Relaxed structures: P63/mmc Mg(0001) on Fm-3m GeTe(111)

7 cells of Mg(0001) on 4 of GeTe(111), with [1-540] along [01-1]; the film is strained by +1.1% and +1.1% in the plane and −0.4% along its normal. The learned potential PET-MAD placed the film on the substrate, for up to three pairs of terminations. DFT then relaxed up to 6 Å on each side of the interface, with the rest of the substrate held and the rest of the film rigid, and the same atoms of each slab alone.

The interface (Ge28Mg35Te28), relaxed in r2SCAN+rVV10:
91
Lattice="4.2036 7.2808 0 -8.4071 0 0 0 0 50.4" pbc="T T F"
Ge -2.088 6.057 7.394
Ge 2.116 6.057 7.394
Te -6.301 1.146 8.784
Te -2.098 1.146 8.784
Te -4.189 4.823 8.765
Te 0.015 4.823 8.765
Ge -4.196 0.042 10.319
Ge 0.008 0.042 10.319
Ge -2.097 3.708 10.836
Ge 2.106 3.708 10.836
Te -4.2 2.41 12.301
Te 0.004 2.41 12.301
Te -2.101 6.015 12.386
Te 2.103 6.015 12.386
Ge -6.305 1.214 14.068
Ge -2.102 1.214 14.068
Ge -4.204 4.854 14.068
Ge 0 4.854 14.068
Te -4.204 0 15.784
Te 0 0 15.784
Te -2.102 3.64 15.784
Te 2.102 3.64 15.784
Ge -4.204 2.427 17.5
Ge 0 2.427 17.5
Ge -2.102 6.067 17.5
Ge 2.102 6.067 17.5
Te -6.305 1.214 19.216
Te -2.102 1.214 19.216
Te -4.204 4.854 19.216
Te 0 4.854 19.216
Ge -4.204 0 20.933
Ge 0 0 20.933
Ge -2.102 3.64 20.933
Ge 2.102 3.64 20.933
Te -4.204 2.427 22.649
Te 0 2.427 22.649
Te -2.102 6.067 22.649
Te 2.102 6.067 22.649
Ge -6.305 1.214 24.365
Ge -2.102 1.214 24.365
Ge -4.204 4.854 24.365
Ge 0 4.854 24.365
Te -4.217 0.05 26.053
Te -0.017 0.034 26.052
Te -6.298 3.651 26.065
Te -2.086 3.663 26.068
Ge -4.195 2.375 27.678
Ge -1.914 5.942 27.808
Ge 1.922 5.926 27.79
Ge 0.006 2.347 27.924
Te -2.097 1.103 29.448
Te -4.221 5.118 29.398
Te -6.279 1.144 29.514
Te -0.009 4.849 29.603
Ge -5.47 3.248 30.992
Ge -2.843 3.191 30.96
Mg -0.642 6.818 31.991
Mg -1.78 0.622 32.437
Mg -3.671 5.743 32.514
Mg -7.192 1.581 32.677
Mg 1.708 4.835 32.764
Mg -1.115 3.749 32.861
Mg -4.184 2.434 33.183
Mg -0.099 0.303 35.245
Mg -1.869 5.558 35.224
Mg 1.09 6.648 35.196
Mg 0.588 3.456 35.35
Mg -4.858 4.512 35.35
Mg -5.549 1.314 35.448
Mg -2.383 2.404 35.461
Mg -1.87 0.654 37.906
Mg -7.274 1.694 37.906
Mg -4.272 2.734 37.906
Mg -1.269 3.774 37.906
Mg 1.733 4.814 37.906
Mg -3.671 5.854 37.906
Mg -0.669 6.895 37.906
Mg -0.067 0.305 40.49
Mg -5.472 1.345 40.49
Mg -2.469 2.385 40.49
Mg 0.533 3.426 40.49
Mg -4.871 4.466 40.49
Mg -1.868 5.506 40.49
Mg 1.134 6.546 40.49
Mg -1.87 0.652 43.092
Mg -7.275 1.692 43.092
Mg -4.272 2.733 43.092
Mg -1.27 3.773 43.092
Mg 1.733 4.813 43.092
Mg -3.672 5.853 43.092
Mg -0.669 6.893 43.092

The strained slab of P63/mmc Mg(0001) alone (Mg35), relaxed in r2SCAN+rVV10:
35
Lattice="4.2036 7.2808 0 -8.4071 0 0 0 0 24" pbc="T T F"
Mg -1.855 0.672 6.794
Mg -7.259 1.712 6.794
Mg -4.257 2.752 6.794
Mg -1.254 3.792 6.794
Mg 1.748 4.832 6.793
Mg -3.657 5.872 6.794
Mg -0.654 6.912 6.794
Mg -0.04 0.341 9.434
Mg -5.444 1.381 9.434
Mg -2.442 2.422 9.434
Mg 0.561 3.462 9.434
Mg -4.844 4.502 9.434
Mg -1.841 5.542 9.434
Mg 1.161 6.582 9.434
Mg -1.845 0.679 11.998
Mg -7.25 1.72 11.998
Mg -4.247 2.76 11.998
Mg -1.245 3.8 11.998
Mg 1.758 4.84 11.998
Mg -3.647 5.88 11.998
Mg -0.644 6.92 11.998
Mg -0.043 0.331 14.582
Mg -5.447 1.371 14.582
Mg -2.445 2.411 14.582
Mg 0.558 3.451 14.582
Mg -4.847 4.491 14.582
Mg -1.844 5.531 14.582
Mg 1.158 6.571 14.582
Mg -1.846 0.678 17.184
Mg -7.251 1.718 17.184
Mg -4.248 2.758 17.184
Mg -1.246 3.798 17.184
Mg 1.757 4.838 17.184
Mg -3.648 5.878 17.184
Mg -0.645 6.919 17.184
